Relaxed structures: amorphous Ga24Sb18Se58

A learned potential made each cell by melting and quenching, and DFT then relaxed it at 0 K.

A cell of the glass, with its volume free (Ga24Sb18Se58), relaxed in r2SCAN+rVV10:
100
Lattice="14.1902 0 0 0 14.1902 0 0 0 14.1902" pbc="T T T"
Se 13.281 7.541 0.089
Se 8.801 4.141 0.211
Se 1.712 10.08 0.313
Ga 11.571 9.131 0.566
Se 9.677 7.655 0.745
Sb 6.057 6.915 0.836
Se 13.491 13.605 0.826
Se 4.076 5.205 0.933
Sb 11.125 5.022 1.007
Ga 5.907 10.736 1.043
Se 12.073 2.335 1.177
Se 8.954 0.035 1.326
Se 8.234 10.863 1.283
Ga 0.238 11.575 1.642
Se 5.03 13.045 1.762
Se 4.742 8.835 1.928
Se 2.341 1.384 2.125
Se 5.937 2.483 2.389
Ga 7.856 3.938 2.414
Se 12.215 10.531 2.423
Ga 6.844 0.282 2.518
Ga 14.086 1.754 2.588
Ga 10.549 1.324 2.739
Se 0.593 4.342 2.8
Ga 9.307 7.538 3.111
Se 7.27 6.163 3.332
Se 0.864 8.21 3.264
Ga 3.08 13.55 3.263
Sb 3.055 3.617 3.609
Se 1.395 11.966 3.696
Se 9.495 3.167 3.999
Ga 12.95 8.838 4.07
Se 11.304 13.795 4.183
Se 11.306 6.786 4.294
Se 9.139 9.682 4.378
Se 3.79 6.334 4.548
Se 7.832 13.919 4.687
Se 5.387 10.913 4.772
Sb 13.489 0.684 4.971
Ga 14.129 4.165 5.116
Ga 1.774 7.475 5.263
Ga 8.015 2.006 5.582
Se 3.721 14.18 5.577
Ga 5.837 13.044 5.692
Se 12.289 2.906 5.79
Sb 7.033 9.332 5.919
Se 1.85 2.802 5.968
Ga 10.645 8.45 6.013
Se 6.001 3.18 6.063
Se 12.624 9.668 6.272
Se 0.157 6.141 6.524
Sb 2.825 11.727 6.751
Sb 4.731 6.924 6.883
Se 2.748 8.634 7.174
Sb 9.164 5.131 7.375
Se 0.437 12.167 7.548
Ga 1.662 4.576 7.632
Se 9.012 2.046 7.796
Se 9.26 7.795 7.844
Se 6.509 13.204 8.022
Sb 7.815 10.925 8.273
Se 3.798 5.121 8.507
Se 12.52 0.828 8.584
Sb 6.588 2.759 8.588
Se 11.527 5.154 8.644
Se 11.061 11.742 9.144
Se 5.561 9.863 9.159
Ga 0.516 13.864 9.186
Se 2.55 0.874 9.259
Se 7.45 5.126 9.289
Sb 4.14 12.338 9.381
Ga 12.495 3.04 9.594
Se 0.514 4.077 9.722
Se 12.26 8.282 10.316
Sb 3.263 7.778 10.438
Se 2.391 10.396 10.665
Sb 11.504 13.74 10.734
Sb 10.657 6.318 10.909
Ga 10.844 10.124 10.886
Ga 2.032 2.533 10.98
Se 13.962 12.842 11.294
Se 3.927 3.902 11.446
Ga 6.233 9.411 11.479
Se 11.316 2.824 11.628
Se 8.635 9.313 11.791
Se 8.357 13.162 11.871
Se 5.343 7.284 11.994
Se 1.552 6.876 12.117
Se 6.57 2.264 12.435
Sb 0.15 9.017 12.439
Sb 12.543 4.976 12.651
Se 5.429 11.226 12.862
Ga 2.97 11.338 12.858
Se 0.732 2.366 12.955
Se 2.977 13.669 12.974
Se 11.388 11.01 13.131
Ga 0.691 0.012 13.166
Sb 8.853 1.269 13.187
Ga 8.897 11.306 13.253
Sb 4.38 2.815 13.767

A cell of the glass, with its volume free (Ga24Sb18Se58), relaxed in r2SCAN+rVV10:
100
Lattice="14.2255 0 0 0 14.2255 0 0 0 14.2255" pbc="T T T"
Se 12.45 1.46 0.413
Se 1.594 5.645 0.485
Ga 3.179 7.563 0.547
Se 1.908 1.326 0.787
Ga 5.59 12.696 0.86
Se 11.188 11.906 1.011
Ga 7.001 4.279 1.133
Se 11.666 5.353 1.186
Se 7.83 6.55 1.213
Sb 10.082 0.099 1.34
Se 4.664 3.983 1.446
Se 3.284 12.316 1.7
Se 7.356 13.513 2.279
Se 4.379 7.715 2.531
Se 8.482 3.15 2.61
Se 7.168 9.654 2.831
Ga 2.315 0.009 2.925
Ga 11.131 10.697 3.061
Se 10.443 8.288 3.169
Se 0.079 3.149 3.319
Se 13.486 10.03 3.605
Sb 12.113 4.437 3.778
Ga 7.606 11.706 3.813
Se 11.111 1.284 3.889
Se 0.254 13.461 3.889
Sb 2.309 7.012 3.955
Sb 3.077 4.175 4.163
Se 2.756 10.321 4.255
Se 3.822 0.957 4.434
Sb 6.741 2.547 4.483
Ga 13.403 1.288 4.553
Sb 8.147 8.099 4.649
Ga 12.297 8.239 4.728
Se 9.891 11.911 4.762
Se 5.563 4.833 4.979
Se 13.508 6.238 5.05
Se 5.896 12.424 5.361
Sb 0.86 11.003 5.761
Ga 4.415 10.655 5.977
Se 10.029 5.695 6.126
Ga 9.353 9.961 6.181
Sb 10.593 0.55 6.502
Se 1.922 3.898 6.506
Sb 2.381 1.31 6.565
Se 8.337 2.398 6.606
Sb 3.482 6.985 6.611
Se 5.507 8.658 6.669
Se 11.623 9.239 6.872
Se 12.838 1.967 6.991
Sb 7.669 13.537 7.289
Se 1.431 8.516 7.391
Se 3.115 11.928 7.658
Se 12.301 12.551 7.71
Se 4.501 2.036 7.807
Ga 11.04 7.079 7.801
Sb 8.371 4.906 7.969
Se 8.364 11.029 8.153
Ga 13.162 0.28 8.867
Ga 2.5 10.013 8.953
Sb 5.336 14.138 9.014
Se 12.815 6.248 9.117
Ga 10.351 12.194 9.147
Se 9.456 0.197 9.176
Se 9.2 7.301 9.427
Se 1.194 0.078 9.625
Se 9.943 3.617 9.571
Se 5.408 5.529 9.589
Se 6.774 1.82 10.289
Se 4.505 9.475 10.319
Se 0.455 10.321 10.259
Se 1.774 6.664 10.7
Se 11.968 0.968 10.825
Sb 10.905 5.733 10.766
Ga 4.147 7.118 10.837
Se 10.951 10.998 11.111
Se 7.004 12.279 11.058
Ga 5.521 3.777 11.188
Ga 1.07 12.484 11.156
Se 3.297 3.007 11.913
Ga 0.734 8.535 11.974
Se 3.395 12.803 11.953
Ga 7.117 0.188 12.058
Se 13.634 4.181 12.19
Sb 13.952 1.258 12.409
Ga 1.719 4.854 12.374
Ga 4.06 10.522 12.542
Sb 9.027 11.612 12.685
Se 7.408 4.168 12.79
Se 9.418 0.017 12.886
Sb 7.34 6.802 12.999
Se 12.899 8.051 12.996
Se 4.697 6.576 13.104
Se 14.14 12.745 13.274
Se 2.138 9.512 13.719
Ga 13.482 5.942 13.915
Se 5.799 0.727 14.001
Sb 10.722 3.283 14.049
Ga 2.156 13.302 14.024
Se 5.877 10.532 14.058
Ga 3.967 2.314 14.183

A cell of the glass, with its volume free (Ga24Sb18Se58), relaxed in r2SCAN+rVV10:
100
Lattice="14.2026 0 0 0 14.2026 0 0 0 14.2026" pbc="T T T"
Sb 6.651 12.235 0.062
Se 8.592 13.932 0.122
Se 0.353 8.403 0.294
Sb 11.458 10.766 0.329
Ga 2.672 13.096 0.874
Se 4.83 3.049 0.954
Sb 11.581 7.923 1.039
Sb 0.065 2.152 1.107
Se 3.585 10.836 1.23
Ga 13.483 12.09 1.335
Se 8.139 3.542 1.461
Se 1.279 4.576 1.616
Ga 6.264 5.006 1.569
Se 11.941 5.002 1.866
Ga 1.859 9.289 2.004
Se 12.294 14.101 2.033
Se 9.053 7.503 2.051
Ga 9.584 5.127 2.39
Se 9.375 11.233 2.615
Se 2.775 0.479 2.701
Se 6.133 13.479 2.741
Se 2.792 7.43 3.12
Se 6.346 9.674 3.127
Se 0.569 11.048 3.161
Ga 4.784 11.542 3.263
Se 9.358 0.916 3.672
Se 11.956 8.294 3.683
Se 5.914 5.773 3.906
Ga 8.206 12.914 3.875
Ga 4.903 7.965 4.069
Se 13.063 2.601 4.215
Ga 10.266 9.951 4.415
Sb 11.834 0.32 4.592
Se 9.548 4.698 4.798
Sb 0.317 6.575 4.848
Sb 1.713 13.578 4.76
Ga 13.395 9.974 4.853
Se 3.461 11.685 5.259
Ga 8.572 2.471 5.411
Ga 7.834 6.254 5.424
Ga 6.985 9.978 5.508
Se 6.225 2.539 5.647
Se 1.627 4.639 5.838
Se 11.721 11.345 5.758
Se 8.867 8.507 5.895
Se 7.746 12.18 6.134
Sb 5.389 0.102 6.223
Se 12.319 5.922 6.185
Se 0.898 8.858 6.241
Se 4.998 8.889 6.332
Se 2.806 1.224 6.414
Sb 13.517 3.586 6.625
Se 10.217 2.021 7.089
Se 13.691 0.232 7.427
Se 6.827 5.533 7.418
Ga 5.862 7.509 8.27
Se 11.774 8.966 8.451
Sb 1.856 11.879 8.527
Ga 1.442 1.14 8.558
Ga 14.108 8.6 8.554
Se 5.858 0.21 8.745
Ga 12.075 6.571 8.675
Se 4.347 11.078 8.851
Sb 5.709 2.788 9.03
Sb 11.65 14.149 9.033
Ga 10.175 3.303 9.116
Se 1.73 3.403 9.23
Se 10.017 5.627 9.165
Se 3.748 6.903 9.159
Se 7.482 8.925 9.316
Se 0.125 6.413 9.42
Ga 3.46 9.046 9.985
Se 1.152 9.964 10.198
Se 1.96 13.763 10.28
Se 11.862 2.135 10.423
Se 8.007 2.797 10.351
Se 12.851 12.42 10.562
Sb 10.689 10.928 10.826
Se 4.51 2.579 11.37
Ga 6.751 9.702 11.394
Se 6.749 12.226 11.441
Ga 1.083 3.86 11.488
Sb 4.152 12.036 11.545
Sb 6.995 5.097 11.83
Se 4.452 9.336 12.211
Se 12.222 9.493 12.325
Se 13.25 5.071 12.448
Se 2.655 5.597 12.449
Se 9.34 5.806 12.681
Se 1.561 1.998 13.046
Sb 10.624 13.056 12.979
Sb 6.532 2.536 13.056
Se 8.313 9.635 13.205
Se 4.532 13.884 13.671
Se 0.703 12.86 13.793
Sb 11.911 3.395 14.006
Ga 0.768 6.094 13.958
Ga 8.139 7.391 13.983
Ga 2.865 3.811 14.082
Se 5.833 6.68 14.118

A cell of the glass, with its volume free (Ga24Sb18Se58), relaxed in r2SCAN+rVV10:
100
Lattice="14.1098 0 0 0 14.1098 0 0 0 14.1098" pbc="T T T"
Se 10.326 13.432 0.066
Se 7.531 2.208 0.196
Ga 11.27 1.391 0.449
Se 13.638 1.178 0.578
Sb 4.871 5.113 0.614
Se 13.709 10.883 0.617
Ga 8.178 14.004 0.755
Ga 5.317 11.481 1.141
Se 6.925 9.486 1.206
Sb 10.281 7.702 1.362
Se 2.43 8.253 1.35
Ga 1.87 10.571 1.466
Se 3.01 0.462 1.747
Se 10.247 3.238 1.769
Sb 13.228 6.984 2.117
Sb 5.467 2.649 2.296
Se 10.231 10.142 2.49
Sb 1.753 2.47 2.807
Sb 12.612 4.046 2.867
Ga 12.59 10.782 2.903
Ga 6.845 7.993 3.088
Se 5.199 6.285 3.247
Se 8.094 14.037 3.215
Se 9.038 6.787 3.393
Ga 3.181 7.566 3.416
Se 5.409 11.789 3.48
Se 12.369 13.057 3.525
Ga 9.022 2.116 3.577
Se 1.131 5.675 3.595
Se 1.511 11.798 3.554
Ga 3.55 13.201 3.666
Se 7.318 3.784 3.922
Se 3.675 3.355 4.295
Ga 10.215 13.356 4.397
Se 13.28 9.182 4.592
Se 0.132 1.663 4.78
Sb 9.718 9.169 5.001
Se 11.747 4.994 5.126
Se 7.135 9.288 5.115
Ga 1.379 10.006 5.17
Se 10.588 1.543 5.295
Se 3.142 8.495 5.525
Se 3.452 0.007 5.892
Sb 14.09 5.801 5.918
Se 9.31 11.843 6.06
Sb 6.085 3.257 6.374
Sb 1.188 3.147 6.58
Se 4.945 5.662 6.765
Se 7.101 0.377 6.891
Sb 4.181 11.902 6.929
Ga 9.122 1.615 7.255
Sb 7.001 6.954 7.446
Se 8.395 3.905 7.483
Se 1.658 10.986 7.463
Ga 10.285 12.539 8.244
Se 12.395 11.272 8.257
Se 0.831 14.061 8.492
Se 5.965 9.27 8.551
Se 13.534 7.897 8.737
Se 9.738 8.393 8.695
Se 10.752 0.772 8.794
Se 4.173 2.326 8.836
Se 11.626 4.556 8.776
Sb 13.493 2.363 8.852
Ga 5.979 0.71 9.003
Se 2.952 7.214 9.087
Ga 1.595 9.135 9.195
Se 4.521 12.764 9.45
Ga 8.032 9.978 9.634
Ga 2.871 0.503 9.669
Ga 11.77 9.373 9.658
Se 1.278 4.232 9.915
Se 8.67 12.177 9.915
Ga 13.838 12.409 9.927
Se 6.783 6.013 10
Ga 4.957 7.741 10.277
Sb 13.279 5.887 10.563
Sb 9.883 3.755 10.656
Ga 8.739 7.269 10.738
Se 7.431 1.163 10.838
Se 1.272 10.784 10.997
Se 12.51 13.163 11.708
Se 10.312 6 11.931
Se 2.412 0.854 12.039
Sb 13.665 1.307 12.044
Ga 2.488 3.325 11.955
Se 8.189 9.205 12.008
Se 11.556 9.661 11.972
Se 4.808 3.877 12.17
Se 0.895 7.514 12.426
Se 4.367 8.318 12.446
Se 11.509 2.942 12.543
Ga 13.817 9.613 12.591
Sb 5.667 1.231 12.71
Ga 6.484 8.068 13.402
Se 6.708 12.619 13.623
Sb 13.619 5.663 13.656
Se 1.614 4.285 14.03
Se 7.275 5.879 14.022
Se 3.302 11.647 14.054

A cell of the glass, with its volume free (Ga24Sb18Se58), relaxed in r2SCAN+rVV10:
100
Lattice="14.053 0 0 0 14.053 0 0 0 14.053" pbc="T T T"
Ga 11.015 0.609 0.099
Se 9.815 10.344 0.129
Se 0.543 5.045 0.171
Se 11.542 2.891 0.334
Ga 10.322 7.916 0.53
Se 5.676 10.827 0.635
Se 2.022 8.704 0.672
Ga 13.61 9.134 0.762
Ga 3.134 10.965 0.763
Sb 7.526 14.035 0.814
Ga 13.83 2.705 0.92
Se 4.003 3.354 1.397
Se 8.071 7.336 1.371
Sb 2.697 5.647 1.638
Se 13.556 11.372 1.817
Se 7.589 2.281 1.9
Se 12.257 7.607 1.947
Ga 11.119 11.389 1.924
Se 10.204 13.625 2.12
Ga 6.711 9.201 2.28
Se 2.897 11.92 2.869
Se 4.626 8.065 2.977
Se 0.192 1.878 3.103
Sb 3.567 1.367 3.48
Ga 8.338 6.11 3.489
Se 6.255 4.865 3.593
Se 10.45 5.058 3.593
Se 6.521 13.077 3.592
Se 1.174 5.129 3.957
Sb 6.477 1.634 4.15
Ga 3.413 9.94 4.057
Se 10.407 10.502 4.072
Sb 11.798 1.728 4.191
Se 1.249 9.111 4.551
Sb 7.604 10.235 4.627
Ga 5.567 6.76 4.856
Sb 11.971 8.562 4.948
Sb 3.355 3.776 5.017
Se 12.786 13.579 5.266
Se 7.799 7.662 5.41
Ga 1.598 6.992 5.519
Se 9.185 0.741 5.594
Ga 5.395 12.718 5.674
Se 3.272 13.868 5.839
Se 4.967 10.347 5.872
Sb 10.747 5.71 6.127
Se 12.049 3.147 6.542
Se 3.88 6.911 6.663
Sb 10.68 12.943 6.66
Se 8.448 4.719 6.862
Se 1.819 3.013 7.034
Se 14.012 6.252 7.13
Sb 0.66 11.208 7.164
Se 5.315 3.134 7.262
Se 12.33 9.918 7.289
Se 6.876 13.229 7.489
Ga 3.644 1.407 7.643
Sb 9.657 2.495 7.609
Sb 3.63 4.834 8.4
Se 1.853 9.327 8.457
Se 7.01 9.439 8.485
Sb 13.774 0.585 8.795
Se 11.201 0.236 8.914
Sb 13.624 8.118 8.903
Sb 5.4 11.688 8.907
Se 10.282 7.394 9.125
Se 0.284 12.243 9.536
Se 3.498 0.123 9.679
Se 5.961 5.829 9.793
Se 6.902 2.011 9.976
Ga 8.996 9.247 9.975
Se 14.046 4.079 10.228
Se 10.207 11.231 10.199
Ga 5.939 8.162 10.252
Se 10.352 3.571 10.593
Se 1.816 6.954 10.902
Ga 5.455 0.503 11.041
Se 6.812 12.369 11.022
Sb 9.329 5.922 11.117
Se 4.153 9.601 11.159
Sb 13.134 1.968 11.334
Se 3.526 3.552 11.555
Ga 8.365 2.674 11.693
Ga 1.43 4.854 11.929
Se 7.654 8.578 12.007
Ga 5.463 5.008 12.065
Ga 11.215 10.933 12.276
Se 13.308 9.685 12.438
Ga 6.102 10.448 12.366
Ga 3.072 7.946 12.615
Se 12.292 13.164 12.627
Se 9.015 0.514 12.723
Se 11.132 6.502 12.867
Se 2.322 12.11 12.922
Se 7.407 4.247 13.206
Se 0.978 1.305 13.33
Se 4.928 0.373 13.392
Ga 3.29 2.139 13.509
Ga 0.062 11.816 13.487
Se 4.745 6.641 13.677

A cell of the glass, with its volume free (Ga24Sb18Se58), relaxed in r2SCAN+rVV10:
100
Lattice="14.1453 0 0 0 14.1453 0 0 0 14.1453" pbc="T T T"
Sb 0.662 0.601 0.705
Se 8.966 2.743 0.657
Ga 9.765 9.264 0.679
Se 11.116 0.177 0.774
Sb 7.042 4.54 0.852
Se 0.313 12.21 0.938
Ga 0.699 6.132 0.998
Se 8.378 11.141 1.049
Sb 3.75 8.658 1.184
Ga 4.402 1.206 1.324
Ga 12.061 12.152 1.308
Se 4.62 11.324 1.389
Sb 10.267 5.311 1.667
Se 2.961 5.951 1.87
Se 6.454 0 2.035
Ga 6.653 10.425 2.396
Ga 8.041 1.767 2.693
Se 10.278 7.975 2.746
Ga 11.537 1.053 2.896
Se 5.999 8.109 2.866
Se 1.708 9.47 2.857
Se 3.157 2.345 2.969
Se 11.919 3.565 2.973
Sb 12.668 9.003 3.093
Se 13.667 6.371 3.153
Se 6.957 3.836 3.48
Se 11.303 11.485 3.538
Se 13.535 0.534 4.121
Se 3.071 13.071 4.113
Ga 5.512 13.253 4.145
Sb 1.858 7.072 4.153
Se 9.541 0.938 4.382
Ga 4.913 2.822 4.44
Se 6.804 11.272 4.721
Ga 2.401 10.839 4.786
Ga 5.59 9.089 5.059
Ga 12.73 12.648 5.126
Sb 10.461 3.456 5.188
Se 0.142 3.94 5.437
Se 4.062 4.702 5.748
Se 5.707 0.925 5.812
Sb 12.172 8.717 5.993
Se 10.948 6.357 6.054
Se 3.501 9.173 6.085
Se 0.371 11.189 6.09
Se 6.976 7.552 6.345
Ga 3.492 14.081 6.403
Sb 12.722 2.139 6.706
Ga 2.117 3.542 6.786
Se 0.244 7.576 6.796
Se 11.127 13.12 6.837
Ga 13.05 5.564 6.918
Se 7.723 3.95 7.046
Ga 5.931 5.472 7.277
Se 1.957 1.327 7.478
Se 8.54 10.781 7.769
Se 3.945 12.343 7.901
Ga 1.712 11.688 8.311
Ga 7.203 8.899 8.356
Se 12.457 4.008 8.644
Se 2.155 4.848 8.792
Ga 12.09 12.238 8.782
Se 9.215 1.141 8.86
Ga 7.627 2.941 9.165
Se 0.107 13.325 9.237
Sb 3.357 8.111 9.309
Se 12.092 9.939 9.476
Se 5.613 5.91 9.581
Ga 9.731 9.856 9.619
Se 8.764 7.548 9.735
Se 1.421 9.856 9.723
Se 5.403 9.678 9.754
Se 5.385 1.991 9.906
Ga 4.123 4.135 10.115
Sb 7.298 12.689 10.404
Se 14.09 6.647 10.573
Sb 0.59 4.146 10.896
Se 11.09 13.032 10.94
Sb 10.196 1.491 11.206
Se 8.264 3.897 11.336
Se 8.539 10.674 11.697
Ga 7.603 8.288 11.757
Sb 13.626 12.575 11.755
Se 5.074 12.998 11.769
Ga 6.689 2.196 12
Se 2.929 4.368 12.158
Sb 3.071 7.496 12.176
Se 8.127 0.228 12.4
Se 14.027 0.883 12.356
Sb 12.516 7.614 12.424
Se 5.63 7.36 12.924
Se 2.842 10.124 12.867
Sb 5.349 10.761 13.004
Sb 11.708 4.977 13.299
Se 9.064 7.367 13.521
Se 3.044 0.152 13.881
Se 5.288 2.947 13.876
Se 11.596 10.433 13.851
Se 14.046 4.14 14.025
Se 0.244 8.21 14.079
